Relaxed structures: Lu on AlP(110)

The contact is strained to fit the semiconductor's face, in one or more orientations, and the learned potential PET-MAD chose the terminations. DFT then relaxed each cell, with the semiconductor's middle held.

A periodic cell with two interfaces (Al62Lu69P71), relaxed in r2SCAN:
202
Lattice="-7.7385 5.4719 0 -3.8692 -10.9438 0 2.1024 -2.0061 43.339" pbc="T T T"
Al -5.804 -8.208 0
P -7.738 -6.84 0
P -3.869 -6.84 0
Al -9.673 -2.736 0
Al -5.804 -2.736 0
Al -1.935 -2.736 0
P -7.738 -1.368 0
P -3.869 -1.368 0
Al -5.804 2.736 0
P -7.738 4.104 0
Al -3.869 -10.944 1.935
P -5.804 -9.576 1.935
Al -7.738 -5.472 1.935
Al -3.869 -5.472 1.935
P -9.673 -4.104 1.935
P -5.804 -4.104 1.935
P -1.935 -4.104 1.935
Al -7.738 0 1.935
Al -3.869 0 1.935
P -5.804 1.368 1.935
Al -5.804 -8.208 3.869
P -7.738 -6.84 3.869
P -3.869 -6.84 3.869
Al -9.673 -2.736 3.869
Al -5.804 -2.736 3.869
Al -1.935 -2.736 3.869
P -7.738 -1.368 3.869
P -3.869 -1.368 3.869
Al -5.804 2.736 3.869
P -7.738 4.104 3.869
Al -3.854 -10.94 5.803
P -5.794 -9.583 5.778
Al -7.742 -5.494 5.833
Al -3.892 -5.472 5.797
P -9.66 -4.104 5.798
P -5.825 -4.117 5.774
P -1.952 -4.105 5.821
Al -7.749 0.012 5.794
Al -3.878 0.04 5.759
P -5.82 1.388 5.843
Al -5.873 -8.285 7.745
P -3.935 -6.855 7.724
Al -9.764 -2.736 7.714
Al -5.783 -2.715 7.652
Al -1.896 -2.652 7.695
P -3.885 -1.341 7.656
P -7.734 -6.838 7.788
P -7.766 -1.348 7.77
P 0.028 -1.315 7.751
Al -5.806 2.773 7.792
Al -3.752 -5.386 9.594
P -5.668 -4.072 9.562
Al -4.107 -0.081 9.629
P -9.918 -4.061 9.681
P -1.772 -3.795 9.745
Al -7.633 0.14 9.711
P -2.044 1.219 9.664
Al -0.101 -0.217 9.911
P -5.727 1.621 9.897
Al -7.334 -5.973 9.983
Lu -7.774 -2.718 10.255
Lu -4.177 -8.047 10.908
Lu -2.68 -1.843 11.501
Lu -1.988 -5.349 11.914
Lu -7.04 2.897 11.906
Lu -3.497 1.845 11.999
Lu -5.625 -5.038 12.129
Lu -5.92 -0.751 12.085
Lu -9.437 -4.754 12.263
Al -0.727 0.1 12.682
P -7.248 -3.062 12.956
P -2.907 -7.43 13.143
P -3.551 -3.636 13.233
P -7.658 0.775 13.336
P -8.784 -7.251 13.393
Lu -8.531 -1.424 14.799
Lu -2.648 -0.294 14.818
Lu -5.617 1.173 14.94
Lu -3.755 -9.082 14.975
Lu -5.235 -2.521 14.989
Lu -4.056 -5.754 15.061
Lu -7.783 -4.773 15.112
Lu -1.527 -3.468 15.071
Lu -6.831 -7.836 15.23
Lu -6.793 4.346 15.185
Lu -5.844 -4.478 17.791
Lu -9.322 -3.371 17.752
Lu -3.175 -2.271 17.783
Lu -6.604 -1.123 17.785
Lu -3.836 1.04 17.844
Lu -7.324 2.166 17.845
Lu -4.944 -7.691 17.874
Lu -8.584 -6.64 17.911
Lu -2.268 -5.518 17.86
Lu -0.524 -0.069 17.913
Lu -6.986 -7.964 20.549
Lu -7.822 -4.683 20.546
Lu -1.617 -3.572 20.549
Lu -5.134 -2.497 20.519
Lu -3.561 -9.043 20.567
Lu -4.326 -5.74 20.582
Lu -8.597 -1.412 20.606
Lu -2.45 -0.334 20.62
Lu -5.885 0.817 20.553
Lu -6.65 4.079 20.611
Lu -6.551 -1.083 23.244
Lu -0.409 0 23.215
Lu -8.466 -6.617 23.302
Lu -2.384 -5.496 23.321
Lu -5.859 -4.351 23.331
Lu -9.313 -3.391 23.303
Lu 0.316 -3.29 23.349
Lu -3.12 -2.244 23.346
Lu -3.922 1.086 23.26
Lu -5.058 -7.657 23.364
Lu -0.802 -6.809 25.797
Lu -2.309 -0.177 25.909
Lu 1.19 -1.26 26
Lu -3.543 -8.923 26.071
Lu -5.971 0.914 26.069
Lu -7.069 -8.01 26.168
Lu -4.328 -5.61 26.21
Lu -5.054 -2.186 26.167
Lu -7.689 -4.754 26.339
Lu -1.51 -3.436 26.301
P -0.829 -1.22 27.92
P -4.194 0.016 27.86
P -0.109 -5.211 27.992
P -8.566 -7 28.217
P -3.549 -7.728 28.503
Al -5.476 -3.735 28.499
Lu -8.518 -2.521 28.756
Lu -2.663 -10.586 28.897
Lu -5.848 -9.816 29.11
Lu -5.899 -6.508 29.145
Lu -2.523 -5.199 29.243
Lu 0.657 -2.923 29.308
Lu -3.058 -1.926 29.447
Lu -6.025 -0.768 29.811
Al -6.876 -4.097 30.712
P -0.958 -6.61 31.034
P -1.434 -9.607 31.051
Al -0.246 -0.651 31.139
Lu -3.459 -7.897 31.175
Lu -8.518 -6.739 31.175
P -6.18 -8.324 31.357
Al -4.533 -4.999 31.442
P -1.483 -2.974 31.354
P -5.147 -2.687 31.59
Al -3.52 0.454 31.606
P -5.652 1.687 31.578
Al -0.054 -4.697 32.031
Al -1.606 -7.289 33.487
P -3.817 -6.153 33.521
Al -5.82 -7.493 33.624
Al -1.737 -2.06 33.622
P 0.203 -0.742 33.55
P -7.75 -6.224 33.702
Al -5.517 -1.863 33.736
P -3.552 -0.567 33.752
Al -5.731 3.22 33.824
P -7.476 -0.521 33.955
P -1.785 -8.787 35.421
Al -3.669 -10.232 35.468
Al -7.65 -4.755 35.531
Al -3.738 -4.813 35.536
P -5.659 -3.419 35.532
P -5.594 -8.851 35.559
P -1.809 -3.423 35.577
Al -3.628 0.729 35.681
P -5.626 2.002 35.772
Al 0.14 -4.726 35.852
Al -5.631 -7.478 37.51
Al -1.8 -7.528 37.477
P -7.559 -6.075 37.517
P -3.703 -6.116 37.518
Al -5.631 -2.06 37.506
Al -1.767 -2.016 37.511
P 0.167 -0.612 37.477
P 0.149 -6.202 37.639
P -3.704 -0.674 37.566
Al -5.622 3.518 37.573
Al -3.701 -10.214 39.47
P -5.636 -8.846 39.47
P -1.767 -8.846 39.47
Al -7.571 -4.742 39.47
Al -3.701 -4.742 39.47
Al 0.168 -4.742 39.47
P -5.636 -3.374 39.47
P -1.767 -3.374 39.47
Al -3.701 0.73 39.47
P -5.636 2.098 39.47
Al -5.636 -7.478 41.404
Al -1.767 -7.478 41.404
P -7.571 -6.11 41.404
P -3.701 -6.11 41.404
P 0.168 -6.11 41.404
Al -5.636 -2.006 41.404
Al -1.767 -2.006 41.404
P -3.701 -0.638 41.404
P 0.168 -0.638 41.404
Al -5.636 3.466 41.404

A periodic cell with two interfaces (Al48Lu47P54), relaxed in r2SCAN:
149
Lattice="3.8692 5.4719 0 -11.6077 5.4719 0 3.0058 -4.1942 39.621" pbc="T T T"
Al -5.804 2.736 0
Al -1.935 2.736 0
Al 1.935 2.736 0
P -7.738 4.104 0
P -3.869 4.104 0
P 0 4.104 0
Al -5.804 8.208 0
P -7.738 9.576 0
Al 0 0 1.935
P -1.935 1.368 1.935
Al -7.738 5.472 1.935
Al -3.869 5.472 1.935
Al 0 5.472 1.935
P -9.673 6.84 1.935
P -5.804 6.84 1.935
P -1.935 6.84 1.935
Al -5.804 2.736 3.869
Al -1.935 2.736 3.869
Al 1.935 2.736 3.869
P -7.738 4.104 3.869
P -3.869 4.104 3.869
P 0 4.104 3.869
Al -5.804 8.208 3.869
P -7.738 9.576 3.869
Al -3.893 5.495 5.727
Al 0.012 0.001 5.826
P -1.949 1.35 5.846
Al 0.005 5.427 5.818
Al -7.766 5.464 5.842
P -5.829 6.839 5.799
P -1.929 6.8 5.754
P -9.671 6.87 5.83
Al -5.887 2.763 7.578
P -3.917 4.106 7.602
P -0.059 4.017 7.741
Al -5.75 8.174 7.729
Al -2.019 2.647 7.846
Al 1.977 2.721 7.808
P -7.748 4.185 7.839
P 3.928 4.152 7.819
Al -3.648 5.679 9.299
Al -0.005 0.307 9.598
Al -0.265 5.472 9.556
P -1.901 7.133 9.675
P -5.606 7.069 9.83
P -2.102 1.31 9.87
P 1.955 1.587 9.856
Lu -6.069 4.368 10.229
Lu -9.154 4.322 10.354
P -3.686 4.245 11.097
Lu 1.8 3.97 11.154
P -0.588 4.505 11.732
P 0.315 -0.854 11.82
Lu -7.428 7.241 11.925
Lu -3.739 6.926 12.011
Lu -4.103 1.763 12.064
Lu -0.612 1.784 12.396
Al -7.469 4.315 12.784
Al -2.582 4.171 13.105
Al 1.85 0.02 13.35
P 1.871 2.48 13.396
P -5.705 5.967 13.58
Lu -0.117 4.729 14.577
Lu 3.239 4.328 14.739
Lu -5.643 3.195 14.81
Lu -5.217 8.493 14.983
Lu -2.535 2.263 15.262
Lu -3.513 5.728 15.376
Lu -7.652 6.087 15.445
Lu 0.615 1.605 15.62
Lu 2.92 2.635 17.79
Lu -6.952 3.845 17.796
Lu 1.548 -0.508 17.911
Lu -1.931 0.338 17.852
Lu -1.511 6.406 17.861
Lu -5.285 6.944 17.947
Lu -0.398 3.308 17.992
Lu -3.694 3.74 18.021
Lu -7.376 6.24 20.205
Lu 3.343 4.235 20.446
Lu -5.573 2.847 20.556
Lu 0.032 5.06 20.583
Lu 1.056 1.696 20.828
Lu -3.799 5.716 20.792
Lu -2.228 2.609 20.88
Lu -9.015 3.445 20.909
Lu -6.546 4.67 22.964
Lu -1.573 0.288 23.091
Lu 3.636 2.396 23.193
Lu -1.428 6.34 23.183
Lu -0.026 3.301 23.809
Lu -4.599 7.428 23.82
Lu -3.502 3.501 23.875
Lu 1.698 -0.269 24.048
Al -6.097 2.871 25.371
P -0.148 1.232 25.665
P 5.028 3.004 25.681
Lu -2.939 0.625 25.898
Lu -6.543 5.767 26.086
Lu 2.269 2.403 26.264
Lu -2.615 5.615 26.254
Lu -8.303 2.972 27.481
Lu 0.461 -0.588 27.569
Lu -1.032 2.982 27.592
P 2.989 0.215 27.758
Lu -4.613 3.08 27.861
P -4.649 5.759 27.97
P -4.461 0.169 28.108
Al 1.547 4.518 28.427
P 1.122 -2.601 29.722
Al 3.104 1.386 29.796
P 0.969 2.581 29.819
P -6.616 2.721 29.884
P -2.798 2.705 29.934
Al -1.092 1.06 30.005
Al -4.724 6.833 30.051
Al -4.728 1.26 30.187
Al 1.127 -1.434 31.783
P 3.028 0.002 31.784
Al -6.674 4.06 31.818
Al 1.044 3.909 31.856
Al -2.817 4.021 31.875
P -4.736 5.415 31.918
P -0.883 -0.177 31.971
P -0.852 5.319 32.004
P 1.085 -2.785 33.779
Al -0.882 1.27 33.833
Al 3.034 1.277 33.784
P 1.069 2.606 33.831
P -6.67 2.687 33.79
P -2.805 2.654 33.821
Al -4.731 6.784 33.836
Al -4.743 1.306 33.853
Al 1.071 -1.458 35.752
P -4.733 -0.09 35.752
P -0.863 -0.09 35.752
P 3.006 -0.09 35.752
Al -6.667 4.014 35.752
Al -2.798 4.014 35.752
Al 1.071 4.014 35.752
P -4.733 5.382 35.752
P 1.071 -2.826 37.686
Al -4.733 1.278 37.686
Al -0.863 1.278 37.686
Al 3.006 1.278 37.686
P -6.667 2.646 37.686
P -2.798 2.646 37.686
P 1.071 2.646 37.686
Al -4.733 6.75 37.686
